Relaxed crystal structures

CoP3 (Im-3), relaxed in r2SCANh:
{"group": "Im-3", "cell": {"a": 7.667}, "sites": [["Co", "8c", 0.25, 0.25, 0.25], ["P", "24g", 0, 0.1453, 0.3482]]}

Co8CP24 (Pmmm), no spin, relaxed in r2SCAN:
{"group": "Pmmm", "cell": {"a": 7.711, "b": 7.739, "c": 7.744}, "sites": [["Co", "8A", 0.2514, 0.251, 0.2526], ["C", "1a", 0, 0, 0], ["P", "4u", 0, 0.3509, 0.3546], ["P", "4v", 0.5, 0.1526, 0.1447], ["P", "4w", 0.1361, 0, 0.1983], ["P", "4x", 0.3549, 0.5, 0.3487], ["P", "4y", 0.152, 0.3536, 0], ["P", "4z", 0.3501, 0.1466, 0.5]]}
